Relaxed point defects in SbPO5 (C2/c)

Each is one defect in a periodic cell, named by the atoms that it adds and removes. Nearby atoms may have rearranged, and its site needn't be the most stable one. Unless it was free, the lattice is the bulk crystal's, which may come from another functional.

P in place of one O atom (O49P11Sb10, charge +4, atomic moments summing to 0.9 μB), loosely relaxed in r2SCAN+rVV10:
70
Lattice="-6.4719 -4.0296 6.2837 -7.0191 -4.0296 -6.3823 3.0991 -8.0593 -6.3084" pbc="T T T"
O -2.033 -10.186 -8.803
O -3.667 -8.338 -8.78
O -7.1 -12.254 -8.737
P -6.326 -13.313 -8.001
O -6.259 -8.804 -8.037
P -3.001 -9.392 -7.912
O 0.43 -8.913 -7.933
O -4.022 -10.309 -7.234
O -5.426 -12.721 -6.958
O -2.198 -8.691 -6.799
Sb -3.615 -12.047 -6.36
Sb -0.38 -8.103 -6.425
Sb -6.879 -8.032 -6.436
O -8.25 -11.47 -6.008
O 1.503 -7.441 -5.934
O -5.128 -7.372 -5.834
O -10.115 -13.792 -5.66
O -6.614 -9.657 -5.339
O -3.306 -5.69 -5.253
P -7.581 -10.74 -4.824
O -0.977 -7.365 -4.777
O -7.769 -7.194 -4.759
O -4.298 -11.356 -4.732
P -4.376 -6.642 -4.718
P -8.191 -5.689 -4.498
O -6.893 -11.773 -3.969
O -8.701 -10.1 -3.989
O 1.398 -5.771 -4.038
O -1.89 -9.89 -3.87
O -5.369 -5.769 -3.894
O -3.708 -7.688 -3.837
Sb -5.124 -12.135 -3.173
Sb -1.869 -7.998 -3.207
Sb -4.933 -3.971 -3.091
Sb -8.703 -8.427 -2.985
O -8.569 -5.965 -2.892
O -11.835 -10.209 -2.472
O -1.671 -6.142 -2.485
O -5.067 -10.283 -2.419
O -3.183 -4.171 -2.333
O -6.621 -8.295 -2.236
O -6.096 -4.659 -1.76
P -6.04 -9.498 -1.562
O -2.707 -8.713 -1.628
P -2.498 -5.293 -1.535
O -9.545 -9.133 -1.441
O -10.292 -6.378 -1.137
O -7.156 -10.395 -1.011
O -3.586 -6.155 -0.852
O -0.286 -2.209 -0.771
O -11.975 -8.582 -0.509
O -1.701 -4.606 -0.425
O -5.217 -9.019 -0.23
Sb -10.13 -8.04 0.014
Sb -3.091 -7.866 0.018
O -8.272 -7.463 0.411
O -4.824 -3.351 0.411
O -6.402 -5.796 0.704
P -4.578 -10.111 0.856
O -2.876 -1.82 1.084
P -7.425 -6.693 1.433
O -10.928 -7.187 1.542
O -4.017 -7.234 1.541
P -4.117 -2.783 1.638
O -6.674 -7.705 2.29
O -8.349 -5.869 2.337
O -3.468 -3.861 2.461
Sb -4.899 -7.974 3.102
O -6.455 -4.307 3.936
P -5.72 -5.32 4.799

P in place of one O atom (O49P11Sb10, charge +6, atomic moments summing to 0.8 μB), loosely relaxed in r2SCAN+rVV10:
70
Lattice="-6.4719 -4.0296 6.2837 -7.0191 -4.0296 -6.3823 3.0991 -8.0593 -6.3084" pbc="T T T"
P -4.652 -10.859 -11.106
O -3.86 -11.613 -10.052
Sb -5.589 -8.449 -9.414
O -3.566 -8.598 -9.095
O -1.778 -10.351 -8.597
P -6.35 -13.476 -8.152
P -2.737 -9.31 -8.02
O 0.724 -8.837 -7.875
O -6.219 -9.051 -7.749
O -5.769 -12.255 -7.385
O -1.985 -8.32 -7.164
O -3.758 -10.02 -7.06
Sb -4.033 -11.856 -6.692
Sb -0.187 -8.046 -6.387
Sb -7.021 -8.104 -6.286
O -5.196 -7.497 -5.808
O -8.616 -11.66 -5.7
O 1.701 -7.747 -5.74
O -10.165 -13.852 -5.485
O -3.381 -5.764 -5.508
O -6.835 -9.868 -5.367
O -4.608 -11.531 -4.932
O -1.018 -7.272 -4.866
P -1.221 -10.666 -4.809
O -7.905 -7.267 -4.796
P -4.435 -6.632 -4.79
P -7.911 -10.737 -4.708
O -2.28 -9.752 -4.278
O -8.921 -9.824 -3.982
O 1.231 -6.088 -3.982
O -5.466 -5.772 -4.038
O -3.713 -7.528 -3.774
O -7.229 -11.671 -3.688
O -0.48 -3.92 -3.616
Sb -5.389 -12.055 -3.259
Sb -1.864 -8.007 -3.34
Sb -5.122 -4.049 -3.174
Sb -8.359 -8.094 -3.124
O -0.101 -8.892 -2.96
O -6.537 -8.444 -2.597
O -4.88 -10.296 -2.5
O -3.371 -4.649 -2.497
O -8.299 -6.269 -2.395
O -1.569 -6.394 -2.239
O -2.459 -9.016 -1.803
P -5.829 -9.418 -1.648
O -9.295 -8.767 -1.609
P -2.568 -5.471 -1.506
O -5.976 -4.758 -1.511
O -0.002 -2.332 -1.139
O -6.845 -10.284 -0.925
O -10.311 -6.221 -0.872
O -11.869 -8.479 -0.704
O -3.554 -6.369 -0.66
O -5.066 -8.587 -0.593
O -1.82 -4.536 -0.562
Sb -3.168 -8.263 -0.268
Sb -9.948 -7.968 0.013
O -8.03 -7.312 0.47
O -3.307 -2.007 0.591
O -5.226 -3.869 0.921
O -6.073 -5.914 1.433
O -10.748 -7.258 1.578
P -7.432 -6.827 1.78
P -5.212 -4.836 2.282
O -8.381 -5.874 2.47
O -3.843 -3.735 2.56
O -4.612 -5.842 3.443
O -6.254 -4.322 3.477
P -5.561 -5.276 4.689

P in place of one O atom (O49P11Sb10, charge -2, atomic moments summing to 0.8 μB), loosely relaxed in r2SCAN+rVV10:
70
Lattice="-6.4719 -4.0296 6.2837 -7.0191 -4.0296 -6.3823 3.0991 -8.0593 -6.3084" pbc="T T T"
P -4.73 -10.937 -10.973
O -4.423 -12 -9.959
O -6.933 -12.361 -8.933
O -2.046 -10.251 -8.666
O -3.702 -8.323 -8.613
P -6.24 -13.416 -8.071
O -6.329 -8.818 -8.02
O 0.412 -8.828 -7.964
P -2.938 -9.391 -7.821
O -3.989 -10.278 -7.107
O -5.514 -12.687 -6.926
O -2.132 -8.618 -6.761
Sb -3.667 -12.086 -6.365
Sb -6.994 -8.06 -6.396
Sb -0.261 -8.077 -6.35
O -8.419 -11.368 -6.033
O -5.159 -7.496 -5.947
O 1.598 -7.473 -5.864
O 0.058 -9.877 -5.53
O -6.607 -9.772 -5.462
O -3.394 -5.856 -5.37
O -8.067 -14.337 -5.245
P -9.398 -13.726 -4.852
P -7.701 -10.69 -4.89
O -4.406 -11.343 -4.766
O -7.735 -7.322 -4.802
P -4.345 -6.894 -4.783
O -0.918 -7.311 -4.743
O -3.526 -8.03 -4.167
O -7.037 -11.71 -3.957
O -8.693 -9.886 -4.044
O 1.398 -5.763 -4.03
O -1.842 -9.963 -3.905
O -5.247 -6.352 -3.69
Sb -5.236 -12.103 -3.223
Sb -11.923 -12.036 -3.238
Sb -8.563 -8.072 -3.236
Sb -1.78 -8.093 -3.231
Sb -5.264 -4.283 -3.236
O -6.747 -8.518 -2.585
O -8.334 -6.216 -2.553
O -1.731 -6.24 -2.487
O -5.032 -10.306 -2.395
O -11.8 -10.235 -2.393
O -3.346 -4.346 -2.368
O -9.394 -8.792 -1.679
O -2.648 -8.774 -1.696
P -6.016 -9.423 -1.607
P -2.618 -5.385 -1.567
O -6.012 -4.876 -1.557
O -10.418 -6.301 -1.279
O -7.045 -10.327 -0.905
O -3.641 -6.294 -0.854
O -0.37 -2.276 -0.876
O -5.273 -8.556 -0.607
O -12.148 -8.542 -0.58
O -1.792 -4.673 -0.489
Sb -10.177 -7.974 -0.078
Sb -3.367 -8.069 -0.019
O -8.173 -7.48 0.431
O -4.904 -3.47 0.455
O -6.435 -5.736 0.902
P -7.469 -6.69 1.515
P -4.061 -2.733 1.483
O -4.136 -7.209 1.603
O -8.509 -5.861 2.298
O -3.329 -3.771 2.318
O -6.758 -7.625 2.487
O -6.52 -4.458 3.751
P -5.81 -5.368 4.753
